Relaxed structures from a DFT study of Rh on Ge's site in Ge (Fd-3m); at the measured lattice

They can include metastable forms, forms that only their symmetry keeps from distorting, and reference structures, such as a clean host or a free molecule. Many lattices were held, and may come from another functional. Learned potentials proposed many of the starting structures, and made any amorphous part.

A supercell with the defect (215 Ge and 1 Rh atoms, charge +1), relaxed in r2SCAN:
216
Lattice="-16.9712 0.0001 0 -0.0001 16.9732 0 0 0 -16.9735" pbc="T T T"
Ge -16.267 0.708 -16.266
Ge -10.611 0.703 -16.268
Ge -4.95 0.709 -16.266
Ge -13.437 3.533 -16.267
Ge -7.771 3.544 -16.268
Ge -2.122 3.536 -16.266
Ge -16.262 6.357 -16.262
Ge -10.605 6.365 -16.266
Ge -4.936 6.379 -16.264
Ge -13.426 9.192 -16.264
Ge -7.779 9.194 -16.266
Ge -2.052 9.263 -16.337
Ge -16.302 11.985 -16.283
Ge -10.606 12.02 -16.266
Ge -4.959 12.025 -16.262
Ge -13.443 14.844 -16.258
Ge -7.781 14.85 -16.267
Ge -2.124 14.861 -16.264
Ge -12.019 2.122 -14.852
Ge -6.363 2.126 -14.853
Ge -0.707 2.123 -14.854
Ge -9.188 4.952 -14.853
Ge -3.532 4.955 -14.856
Ge -6.36 7.784 -14.856
Ge -0.693 7.798 -14.87
Ge -14.854 10.591 -14.854
Ge -9.191 10.609 -14.853
Ge -3.517 10.623 -14.87
Ge -12.02 13.435 -14.854
Ge -0.725 13.432 -14.854
Ge -14.852 16.267 -14.854
Ge -9.192 16.268 -14.852
Ge -14.845 4.945 -14.846
Ge -12.015 7.775 -14.847
Ge -6.37 13.442 -14.846
Ge -3.54 16.272 -14.847
Ge -2.124 6.379 -13.451
Ge -4.936 9.191 -13.451
Ge -13.435 0.707 -13.436
Ge -7.779 0.709 -13.438
Ge -2.122 0.71 -13.437
Ge -16.267 3.535 -13.437
Ge -10.605 3.536 -13.438
Ge -4.95 3.539 -13.438
Ge -13.435 6.364 -13.436
Ge -7.776 6.365 -13.438
Ge -16.262 9.19 -13.429
Ge -10.605 9.194 -13.437
Ge -13.441 12.032 -13.439
Ge -7.779 12.02 -13.437
Ge -2.126 12.025 -13.428
Ge -16.254 14.846 -13.439
Ge -10.607 14.852 -13.436
Ge -4.951 14.852 -13.436
Ge -14.851 2.123 -12.023
Ge -9.192 2.123 -12.023
Ge -3.535 2.126 -12.024
Ge -12.019 4.95 -12.023
Ge -6.363 4.952 -12.025
Ge -0.705 4.963 -12.035
Ge -14.845 7.774 -12.017
Ge -9.189 7.78 -12.024
Ge -3.532 7.783 -12.027
Ge -12.025 10.601 -12.029
Ge -6.352 10.611 -12.035
Ge -0.706 10.609 -12.022
Ge -14.852 13.435 -12.018
Ge -9.192 13.435 -12.023
Ge -3.542 13.442 -12.017
Ge -12.021 16.266 -12.023
Ge -6.364 16.269 -12.023
Ge -0.714 16.262 -12.029
Ge -16.262 0.703 -10.609
Ge -10.607 0.708 -10.608
Ge -4.949 0.709 -10.608
Ge -13.435 3.535 -10.607
Ge -7.778 3.536 -10.609
Ge -2.12 3.543 -10.616
Ge -16.267 6.364 -10.607
Ge -10.605 6.366 -10.608
Ge -4.95 6.365 -10.611
Ge -13.437 9.194 -10.605
Ge -7.771 9.195 -10.616
Ge -2.122 9.194 -10.608
Ge -16.267 12.02 -10.604
Ge -10.611 12.025 -10.609
Ge -4.951 12.02 -10.607
Ge -2.121 14.85 -10.605
Ge -13.435 14.853 -10.605
Ge -7.779 14.852 -10.608
Ge -12.021 2.122 -9.194
Ge -6.364 2.123 -9.195
Ge -0.713 2.126 -9.198
Ge -14.851 4.951 -9.195
Ge -9.192 4.951 -9.195
Ge -3.535 4.952 -9.198
Ge -12.019 7.78 -9.194
Ge -6.363 7.78 -9.198
Ge -0.707 7.781 -9.195
Ge -14.849 10.609 -9.193
Ge -9.189 10.602 -9.198
Ge -3.534 10.609 -9.195
Ge -12.022 13.436 -9.192
Ge -6.364 13.436 -9.195
Ge -0.706 13.438 -9.193
Ge -14.851 16.266 -9.192
Ge -9.193 16.266 -9.194
Ge -3.535 16.268 -9.194
Ge -13.435 0.707 -7.778
Ge -7.779 0.708 -7.779
Ge -2.12 0.703 -7.776
Ge -16.262 3.537 -7.775
Ge -10.607 3.535 -7.779
Ge -4.949 3.536 -7.781
Ge -13.435 6.364 -7.779
Ge -7.779 6.366 -7.781
Ge -2.122 6.365 -7.782
Ge -16.267 9.194 -7.78
Ge -10.611 9.195 -7.775
Ge -4.95 9.193 -7.782
Ge -13.438 12.021 -7.776
Ge -7.778 12.025 -7.775
Ge -2.122 12.02 -7.78
Ge -16.266 14.849 -7.776
Ge -10.608 14.852 -7.778
Ge -4.951 14.852 -7.779
Ge -14.851 2.12 -6.364
Ge -9.193 2.122 -6.365
Ge -3.535 2.122 -6.367
Ge -12.021 4.95 -6.365
Ge -6.365 4.95 -6.368
Ge -0.715 4.957 -6.362
Ge -14.852 7.782 -6.366
Ge -9.193 7.78 -6.367
Ge -3.54 7.775 -6.371
Ge -12.027 10.61 -6.359
Ge -6.358 10.601 -6.362
Ge -0.705 10.61 -6.366
Ge -14.847 13.44 -6.365
Ge -9.195 13.436 -6.364
Ge -3.533 13.434 -6.366
Ge -12.021 16.267 -6.365
Ge -6.365 16.266 -6.365
Ge -0.706 16.26 -6.359
Ge -10.608 0.707 -4.95
Ge -4.951 0.707 -4.951
Ge -13.435 3.533 -4.951
Ge -7.779 3.535 -4.951
Ge -10.608 6.364 -4.951
Ge -4.951 6.364 -4.951
Ge -2.124 9.191 -4.96
Ge -16.264 12.023 -4.951
Ge -7.782 14.852 -4.951
Ge -16.266 0.704 -4.948
Ge -2.121 3.533 -4.949
Ge -16.255 6.368 -4.945
Ge -13.444 9.186 -4.942
Ge -7.781 9.194 -4.949
Ge -10.61 12.021 -4.948
Ge -4.948 12.032 -4.945
Ge -2.129 14.843 -4.942
Ge -13.436 14.851 -4.95
Ge -12.022 2.12 -3.535
Ge -6.364 2.123 -3.534
Ge -0.706 2.12 -3.537
Ge -14.852 4.946 -3.534
Ge -3.542 4.945 -3.541
Ge -9.192 4.951 -3.535
Ge -12.02 7.782 -3.534
Ge -6.37 7.773 -3.541
Ge -0.725 7.782 -3.531
Ge -14.864 10.612 -3.522
Ge -9.194 10.609 -3.537
Ge -3.533 10.59 -3.532
Ge -12.021 13.44 -3.538
Ge -6.369 13.435 -3.534
Ge -0.703 13.423 -3.522
Ge -14.847 16.266 -3.538
Ge -9.194 16.265 -3.535
Ge -3.533 16.267 -3.533
Ge -13.438 0.704 -2.12
Ge -7.778 0.703 -2.124
Ge -2.122 0.708 -2.119
Ge -16.267 3.532 -2.119
Ge -10.611 3.537 -2.124
Ge -4.95 3.535 -2.119
Ge -13.442 6.368 -2.131
Ge -7.78 6.364 -2.119
Ge -2.126 6.356 -2.124
Ge -16.305 9.213 -2.082
Ge -10.606 9.194 -2.119
Ge -4.959 9.189 -2.124
Ge -13.435 12.023 -2.121
Ge -7.783 12.02 -2.119
Ge -2.104 11.983 -2.083
Ge -10.61 14.849 -2.12
Ge -4.947 14.845 -2.131
Ge -16.264 14.852 -2.121
Ge -14.849 2.121 -0.708
Ge -9.189 2.126 -0.701
Ge -3.534 2.123 -0.708
Ge -0.706 4.949 -0.708
Ge -12.025 4.957 -0.7
Ge -6.352 4.962 -0.71
Ge -14.855 7.783 -0.69
Ge -9.191 7.781 -0.708
Ge -3.518 7.797 -0.722
Ge -12.02 10.611 -0.709
Ge -6.365 10.609 -0.708
Rh -0.682 10.635 -0.731
Ge -14.863 13.424 -0.711
Ge -9.194 13.438 -0.708
Ge -3.533 13.432 -0.69
Ge -12.027 16.26 -0.709
Ge -6.358 16.262 -0.7
Ge -0.705 16.267 -0.709
